Relaxed structures from a DFT study of an adlayer of atomic I on Sc/Si-terminated ScSi(010) (axes c < a < b)

They can include metastable forms and reference structures, such as a clean host or a free molecule. Learned potentials proposed many of the starting structures, and made any amorphous part.

A slab (I9Sc32Si32), relaxed in rev-vdW-DF2 with the first 32 atoms held:
73
Lattice="10.8048 0 0 -0.896 10.7675 0 0 0 22.5" pbc="T T F"
Sc 0.619 0.673 6
Sc 6.022 0.673 6
Sc 3.096 3.365 6
Sc 8.499 3.365 6
Sc 0.171 6.057 6
Sc 5.574 6.057 6
Sc 2.648 8.749 6
Sc 8.051 8.749 6
Si 3.321 0.673 6.562
Si 8.723 0.673 6.562
Si 0.395 3.365 6.562
Si 5.798 3.365 6.562
Si 2.873 6.057 6.562
Si 8.275 6.057 6.562
Si -0.053 8.749 6.562
Si 5.35 8.749 6.562
Si 4.559 2.019 8.182
Si 9.961 2.019 8.182
Si 1.634 4.711 8.182
Si 7.036 4.711 8.182
Si 4.111 7.403 8.182
Si 9.514 7.403 8.182
Si 1.186 10.095 8.182
Si 6.588 10.095 8.182
Sc 1.858 2.019 8.744
Sc 7.26 2.019 8.744
Sc 4.335 4.711 8.744
Sc 9.738 4.711 8.744
Sc 1.41 7.403 8.744
Sc 6.812 7.403 8.744
Sc 3.887 10.095 8.744
Sc 9.289 10.095 8.744
Sc 9.963 2.018 10.947
Sc 9.512 7.403 10.947
Sc 1.183 10.096 10.946
Sc 6.589 10.091 10.946
Sc 4.563 2.028 10.985
Sc 1.641 4.713 10.985
Sc 7.028 4.707 10.985
Sc 4.107 7.395 10.985
Si 1.866 2.025 11.489
Si 7.273 2.01 11.453
Si 9.736 4.71 11.515
Si 1.399 7.409 11.454
Si 6.806 7.395 11.489
Si 3.886 10.096 11.511
Si 9.288 10.095 11.471
Si 4.334 4.712 11.606
Si 0.616 0.671 13.031
Si 6.049 0.709 13.044
Si 2.621 8.713 13.044
Si 8.055 8.748 13.031
Si 3.053 3.319 13.136
Si 8.462 3.337 13.052
Si 0.206 6.084 13.051
Si 5.617 6.103 13.136
Sc 3.335 0.62 13.879
Sc 8.74 0.64 13.873
Sc 0.332 3.358 13.882
Sc 8.337 6.063 13.883
Sc -0.07 8.78 13.874
Sc 5.335 8.802 13.878
Sc 5.765 3.401 14.092
Sc 2.904 6.021 14.091
I 4.922 1.408 16.131
I 10.02 1.844 16.115
I 7.663 4.495 16.142
I 1.006 4.927 16.141
I 9.455 7.577 16.116
I 3.748 8.014 16.13
I 6.774 9.908 16.11
I 1 10.281 16.11
I 4.334 4.71 16.302

A slab (I9Sc32Si32), relaxed in rev-vdW-DF2 with the first 32 atoms held:
73
Lattice="10.8048 0 0 -0.896 10.7675 0 0 0 22.5" pbc="T T F"
Sc 0.619 0.673 6
Sc 6.022 0.673 6
Sc 3.096 3.365 6
Sc 8.499 3.365 6
Sc 0.171 6.057 6
Sc 5.574 6.057 6
Sc 2.648 8.749 6
Sc 8.051 8.749 6
Si 3.321 0.673 6.562
Si 8.723 0.673 6.562
Si 0.395 3.365 6.562
Si 5.798 3.365 6.562
Si 2.873 6.057 6.562
Si 8.275 6.057 6.562
Si -0.053 8.749 6.562
Si 5.35 8.749 6.562
Si 4.559 2.019 8.182
Si 9.961 2.019 8.182
Si 1.634 4.711 8.182
Si 7.036 4.711 8.182
Si 4.111 7.403 8.182
Si 9.514 7.403 8.182
Si 1.186 10.095 8.182
Si 6.588 10.095 8.182
Sc 1.858 2.019 8.744
Sc 7.26 2.019 8.744
Sc 4.335 4.711 8.744
Sc 9.738 4.711 8.744
Sc 1.41 7.403 8.744
Sc 6.812 7.403 8.744
Sc 3.887 10.095 8.744
Sc 9.289 10.095 8.744
Sc 4.099 7.392 10.933
Sc 9.516 7.392 10.941
Sc 1.198 10.105 10.931
Sc 6.586 10.104 10.941
Sc 4.563 2.008 10.983
Sc 9.963 2.051 10.994
Sc 1.629 4.721 10.984
Sc 7.033 4.678 10.994
Si 6.782 7.371 11.423
Si 9.32 10.126 11.418
Si 1.869 2.036 11.518
Si 4.323 4.693 11.517
Si 1.406 7.411 11.473
Si 3.89 10.085 11.473
Si 7.267 2.003 11.594
Si 9.73 4.726 11.594
Si 8.054 8.751 12.857
Si 0.595 0.676 13.036
Si 5.594 6.053 13.037
Si 2.647 8.748 13.032
Si 5.996 0.587 13.108
Si 3.096 3.365 13.114
Si 0.196 6.141 13.108
Si 8.498 3.365 13.163
Sc 5.411 8.708 13.791
Sc -0.111 8.787 13.787
Sc 3.256 0.584 13.894
Sc 2.935 6.148 13.906
Sc 8.8 0.639 14.012
Sc 8.192 6.089 14.01
Sc 5.778 3.183 14.133
Sc 0.414 3.543 14.135
I 8.011 8.745 15.848
I 7.371 1.543 16.243
I 0.019 1.668 16.167
I 6.162 5.053 16.169
I 9.621 5.196 16.243
I 4.294 8.17 16.218
I 0.954 9.294 16.237
I 3.971 1.75 16.262
I 2.214 4.95 16.262
